Relaxed surfaces of Cu3VO4 (C2/c)

Miller indices refer to the conventional cell with roughly a = 9.7 Å, b = 4.5 Å, c = 9.7 Å, beta = 118.2°. A slab's termination, or an adsorbate's site, needn't be the most stable one. Unless it was free, the lattice is the bulk crystal's, which may come from another functional.

A (10-1) slab with CO added as an adsorbate (1 C, 24 Cu, 33 O and 8 V atoms), relaxed in r2SCAN+U with the first 18 atoms held:
66
Lattice="8.9348 0 0 0 9.9252 0 0 0 22.8303" pbc="T T F"
Cu 0.102 0.742 6.632
Cu 4.529 0.71 6.618
O 3.207 1.981 6.625
O 7.703 1.994 6.588
O 3.393 6.813 6.728
O 7.901 6.803 6.74
Cu 7.01 8.319 7.144
Cu 4.145 3.459 7.191
Cu 8.623 3.464 7.194
Cu 2.541 8.342 7.16
O 6.019 9.858 7.293
O 1.539 9.861 7.387
O 5.249 4.876 7.546
O 0.786 4.863 7.611
V 6.893 1.297 8.037
V 4.278 6.21 8.042
V 2.437 1.305 8.101
V 8.744 6.203 8.08
O 5.306 7.48 8.697
O 5.852 2.459 8.769
O 0.837 7.48 8.757
O 1.362 2.43 8.865
Cu 2.273 4.099 8.999
Cu 6.732 4.159 8.978
Cu 8.747 9.037 9.029
Cu 4.3 9.058 8.982
O 7.863 0.716 9.357
O 3.488 0.775 9.388
O 3.25 5.663 9.364
O 7.664 5.754 9.403
Cu 2.202 7.393 10.099
Cu 0.004 2.495 10.241
Cu 4.42 2.506 10.156
Cu 6.712 7.406 10.179
O 5.458 4.144 10.917
O 5.714 9.113 10.882
O 1.131 9.318 10.943
O 1.009 4.274 10.998
Cu 6.56 0.811 11.268
Cu 2.019 0.966 11.342
Cu 4.513 5.748 11.272
Cu 0.103 5.846 11.442
O 3.587 7.432 11.437
O 7.566 2.384 11.603
O 3.07 2.49 11.636
O 8.155 7.496 11.669
V 4.624 8.609 12.161
V 6.5 3.647 12.252
V 2.059 3.772 12.318
V 0.293 8.699 12.32
O 7.418 5.003 12.769
O 3.084 5.06 12.804
O 3.618 9.909 12.799
Cu 4.721 1.462 13.038
Cu 6.354 6.469 13.059
Cu 2.097 6.576 13.079
O 8.317 0.071 13.15
Cu 0.309 1.652 13.268
O 5.619 2.964 13.53
O 1.168 3.196 13.647
O 5.429 7.971 13.622
O 1.407 8.198 13.578
Cu 6.722 9.282 13.631
Cu 2.252 9.888 14.19
C 1.975 0.875 15.684
O 1.76 1.478 16.622

A (10-1) slab with CO added as an adsorbate (1 C, 24 Cu, 33 O and 8 V atoms), relaxed in r2SCAN+U with the first 18 atoms held:
66
Lattice="8.9348 0 0 0 9.9252 0 0 0 22.8303" pbc="T T F"
Cu 0.102 0.742 6.632
Cu 4.529 0.71 6.618
O 3.207 1.981 6.625
O 7.703 1.994 6.588
O 3.393 6.813 6.728
O 7.901 6.803 6.74
Cu 7.01 8.319 7.144
Cu 4.145 3.459 7.191
Cu 8.623 3.464 7.194
Cu 2.541 8.342 7.16
O 6.019 9.858 7.293
O 1.539 9.861 7.387
O 5.249 4.876 7.546
O 0.786 4.863 7.611
V 6.893 1.297 8.037
V 4.278 6.21 8.042
V 2.437 1.305 8.101
V 8.744 6.203 8.08
O 5.304 7.495 8.705
O 1.38 2.45 8.839
O 5.825 2.434 8.793
O 0.837 7.466 8.763
Cu 2.278 4.14 9.005
Cu 6.725 4.107 8.961
Cu 8.751 9.04 9.001
Cu 4.289 9.058 9.012
O 7.902 0.748 9.345
O 3.449 0.754 9.405
O 3.234 5.728 9.378
O 7.673 5.68 9.377
Cu 6.671 7.431 10.077
Cu 4.441 2.499 10.208
Cu 8.879 2.511 10.169
Cu 2.225 7.407 10.184
O 0.994 4.191 10.939
O 1.18 9.177 10.926
O 5.622 9.266 10.906
O 5.414 4.228 10.962
Cu 2.039 0.859 11.323
Cu 6.483 0.937 11.288
Cu 0.038 5.781 11.298
Cu 4.51 5.813 11.394
O 8.034 7.455 11.466
O 3.074 2.414 11.642
O 7.512 2.48 11.579
O 3.643 7.484 11.592
V 0.118 8.638 12.205
V 2.007 3.677 12.285
V 6.489 3.749 12.272
V 4.73 8.669 12.263
O 2.935 5.026 12.814
O 7.499 5.049 12.754
O 8.04 0.002 12.855
Cu 6.501 6.556 13.035
O 3.808 0.052 13.064
Cu 0.198 1.496 13.073
Cu 1.861 6.482 13.111
Cu 4.744 1.627 13.208
O 1.094 3.005 13.547
O 5.627 3.154 13.61
O 5.806 8.169 13.552
Cu 2.257 9.241 13.642
O 0.926 7.98 13.662
Cu 6.625 9.875 14.19
C 6.266 0.806 15.702
O 5.992 1.366 16.65

A (10-1) slab with H2O added as an adsorbate (24 Cu, 2 H, 33 O and 8 V atoms), relaxed in r2SCAN+U with the first 18 atoms held:
67
Lattice="8.9348 0 0 0 9.9252 0 0 0 22.8303" pbc="T T F"
Cu 0.102 0.742 6.632
Cu 4.529 0.71 6.618
O 3.207 1.981 6.625
O 7.703 1.994 6.588
O 3.393 6.813 6.728
O 7.901 6.803 6.74
Cu 7.01 8.319 7.144
Cu 4.145 3.459 7.191
Cu 8.623 3.464 7.194
Cu 2.541 8.342 7.16
O 6.019 9.858 7.293
O 1.539 9.861 7.387
O 5.249 4.876 7.546
O 0.786 4.863 7.611
V 6.893 1.297 8.037
V 4.278 6.21 8.042
V 2.437 1.305 8.101
V 8.744 6.203 8.08
O 5.304 7.489 8.697
O 5.844 2.448 8.786
O 0.833 7.478 8.761
O 1.37 2.44 8.854
Cu 2.275 4.118 8.987
Cu 6.73 4.138 8.975
Cu 8.747 9.04 9.016
Cu 4.294 9.062 8.991
O 7.887 0.732 9.346
O 3.473 0.768 9.394
O 3.239 5.69 9.365
O 7.662 5.728 9.389
Cu 2.193 7.412 10.136
Cu 6.684 7.438 10.124
Cu 4.447 2.504 10.189
Cu 8.92 2.486 10.207
O 5.691 9.176 10.89
O 5.442 4.18 10.959
O 0.977 4.262 10.982
O 1.173 9.237 10.981
Cu 2.041 0.924 11.345
Cu 6.509 0.882 11.329
Cu 4.502 5.779 11.312
Cu 0.04 5.843 11.371
O 3.599 7.461 11.466
O 8.068 7.514 11.548
O 7.564 2.438 11.592
O 3.052 2.501 11.59
V 4.66 8.627 12.183
V 6.528 3.706 12.269
V 2.04 3.759 12.278
V 0.188 8.665 12.293
O 7.474 5.066 12.742
O 3.74 0.078 12.817
O 3.031 5.07 12.789
O 8.241 0.099 13.034
Cu 1.94 6.5 13.144
Cu 6.371 6.486 13.096
Cu 0.283 1.646 13.181
Cu 4.745 1.584 13.249
O 5.733 3.078 13.623
O 1.216 3.127 13.651
O 1.002 7.968 13.739
O 5.43 7.966 13.667
Cu 2.348 9.214 13.689
Cu 6.723 9.271 13.675
H 2.556 2.468 14.687
O 3.376 2.045 15.019
H 3.879 2.757 15.428

A (10-1) slab with H2O added as an adsorbate (24 Cu, 2 H, 33 O and 8 V atoms), relaxed in r2SCAN+U with the first 18 atoms held:
67
Lattice="8.9348 0 0 0 9.9252 0 0 0 22.8303" pbc="T T F"
Cu 0.102 0.742 6.632
Cu 4.529 0.71 6.618
O 3.207 1.981 6.625
O 7.703 1.994 6.588
O 3.393 6.813 6.728
O 7.901 6.803 6.74
Cu 7.01 8.319 7.144
Cu 4.145 3.459 7.191
Cu 8.623 3.464 7.194
Cu 2.541 8.342 7.16
O 6.019 9.858 7.293
O 1.539 9.861 7.387
O 5.249 4.876 7.546
O 0.786 4.863 7.611
V 6.893 1.297 8.037
V 4.278 6.21 8.042
V 2.437 1.305 8.101
V 8.744 6.203 8.08
O 5.301 7.481 8.698
O 5.854 2.461 8.767
O 0.833 7.482 8.756
O 1.364 2.433 8.867
Cu 2.279 4.095 8.975
Cu 6.734 4.158 8.97
Cu 8.747 9.042 9.033
Cu 4.302 9.066 8.991
O 7.865 0.724 9.359
O 3.491 0.789 9.39
O 3.243 5.657 9.358
O 7.664 5.748 9.401
Cu 2.186 7.393 10.099
Cu 0.008 2.492 10.24
Cu 4.42 2.508 10.161
Cu 6.709 7.416 10.167
O 5.437 4.151 10.925
O 5.696 9.126 10.866
O 1.128 9.332 10.948
O 0.967 4.27 11.068
Cu 6.548 0.832 11.25
Cu 4.496 5.755 11.268
Cu 2.033 0.97 11.373
O 3.553 7.43 11.442
Cu 0.075 5.86 11.453
O 7.562 2.412 11.603
O 3.055 2.533 11.632
O 8.135 7.513 11.639
V 4.595 8.626 12.143
V 6.484 3.665 12.258
V 2.049 3.78 12.344
V 0.254 8.724 12.309
O 3.624 0.017 12.719
O 7.397 5.024 12.785
O 3.052 5.075 12.836
Cu 4.753 1.457 13.033
O 8.218 0.088 13.071
Cu 6.315 6.477 13.077
Cu 2.072 6.606 13.097
Cu 0.222 1.677 13.168
O 5.622 2.972 13.543
O 5.366 7.969 13.627
O 1.307 8.196 13.627
Cu 6.666 9.265 13.62
O 1.233 3.108 13.73
Cu 2.073 9.818 14.181
H 2.106 2.234 14.723
O 2.595 1.469 15.176
H 2.372 1.505 16.111

A (10-1) slab with H2O added as an adsorbate (24 Cu, 2 H, 33 O and 8 V atoms), relaxed in r2SCAN+U with the first 18 atoms held:
67
Lattice="8.9348 0 0 0 9.9252 0 0 0 22.8303" pbc="T T F"
Cu 0.102 0.742 6.632
Cu 4.529 0.71 6.618
O 3.207 1.981 6.625
O 7.703 1.994 6.588
O 3.393 6.813 6.728
O 7.901 6.803 6.74
Cu 7.01 8.319 7.144
Cu 4.145 3.459 7.191
Cu 8.623 3.464 7.194
Cu 2.541 8.342 7.16
O 6.019 9.858 7.293
O 1.539 9.861 7.387
O 5.249 4.876 7.546
O 0.786 4.863 7.611
V 6.893 1.297 8.037
V 4.278 6.21 8.042
V 2.437 1.305 8.101
V 8.744 6.203 8.08
O 5.302 7.497 8.705
O 5.825 2.436 8.797
O 1.385 2.454 8.836
O 0.832 7.468 8.757
Cu 6.734 4.1 8.94
Cu 2.28 4.143 9.001
Cu 4.29 9.06 9.019
Cu 8.751 9.05 9.004
O 7.906 0.763 9.348
O 3.45 0.757 9.406
O 3.235 5.728 9.379
O 7.668 5.669 9.371
Cu 6.657 7.429 10.075
Cu 4.452 2.498 10.213
Cu 8.878 2.515 10.167
Cu 2.23 7.417 10.17
O 0.973 4.193 10.946
O 1.183 9.173 10.896
O 5.619 9.282 10.92
O 5.387 4.229 11.033
Cu 2.039 0.868 11.295
Cu 6.503 0.942 11.326
Cu 0.022 5.783 11.292
Cu 4.497 5.829 11.413
O 8.005 7.449 11.463
O 3.069 2.437 11.636
O 7.504 2.522 11.579
O 3.64 7.499 11.583
V 0.102 8.649 12.173
V 1.994 3.69 12.288
V 6.488 3.756 12.303
V 4.705 8.695 12.267
O 8.056 0.032 12.756
O 2.917 5.041 12.825
O 7.477 5.062 12.793
O 3.726 0.069 13
Cu 0.24 1.484 13.062
Cu 4.674 1.654 13.115
Cu 1.831 6.49 13.118
Cu 6.491 6.585 13.066
O 1.104 3.005 13.561
O 5.723 8.167 13.611
Cu 2.201 9.248 13.625
O 5.692 3.074 13.691
O 0.877 7.982 13.656
Cu 6.487 9.791 14.176
H 6.538 2.196 14.722
O 6.996 1.432 15.203
H 6.718 1.473 16.124

A (10-1) slab (24 Cu, 32 O and 8 V atoms), relaxed in r2SCAN+U with the first 18 atoms held:
64
Lattice="8.9348 0 0 0 9.9252 0 0 0 22.8303" pbc="T T F"
Cu 0.102 0.742 6.632
Cu 4.529 0.71 6.618
O 3.207 1.981 6.625
O 7.703 1.994 6.588
O 3.393 6.813 6.728
O 7.901 6.803 6.74
Cu 7.01 8.319 7.144
Cu 4.145 3.459 7.191
Cu 8.623 3.464 7.194
Cu 2.541 8.342 7.16
O 6.019 9.858 7.293
O 1.539 9.861 7.387
O 5.249 4.876 7.546
O 0.786 4.863 7.611
V 6.893 1.297 8.037
V 4.278 6.21 8.042
V 2.437 1.305 8.101
V 8.744 6.203 8.08
O 5.307 7.488 8.703
O 5.841 2.446 8.784
O 0.836 7.476 8.758
O 1.375 2.441 8.854
Cu 2.275 4.126 9.003
Cu 6.728 4.137 8.971
Cu 8.747 9.036 9.009
Cu 4.294 9.053 8.995
O 7.885 0.726 9.347
O 3.473 0.757 9.391
O 3.237 5.707 9.37
O 7.663 5.726 9.388
Cu 2.205 7.419 10.142
Cu 6.681 7.429 10.132
Cu 4.442 2.499 10.184
Cu 8.919 2.501 10.205
O 5.443 4.195 10.935
O 5.697 9.158 10.932
O 1.007 4.241 10.962
O 1.197 9.208 10.974
Cu 2.043 0.899 11.347
Cu 6.534 0.862 11.293
Cu 4.496 5.783 11.328
Cu 0.053 5.816 11.361
O 3.606 7.475 11.494
O 8.081 7.492 11.536
O 7.54 2.434 11.568
O 3.072 2.454 11.612
V 6.515 3.708 12.247
V 4.672 8.615 12.234
V 2.053 3.734 12.284
V 0.197 8.643 12.281
O 7.483 5.047 12.73
O 3.034 5.063 12.776
O 3.789 0.061 12.96
O 8.251 0.083 13.022
Cu 6.385 6.46 13.11
Cu 0.305 1.616 13.201
Cu 4.793 1.581 13.158
Cu 1.934 6.475 13.155
O 1.172 3.144 13.606
O 5.664 3.102 13.581
O 0.998 7.948 13.734
O 5.458 7.934 13.7
Cu 2.339 9.194 13.7
Cu 6.772 9.213 13.7
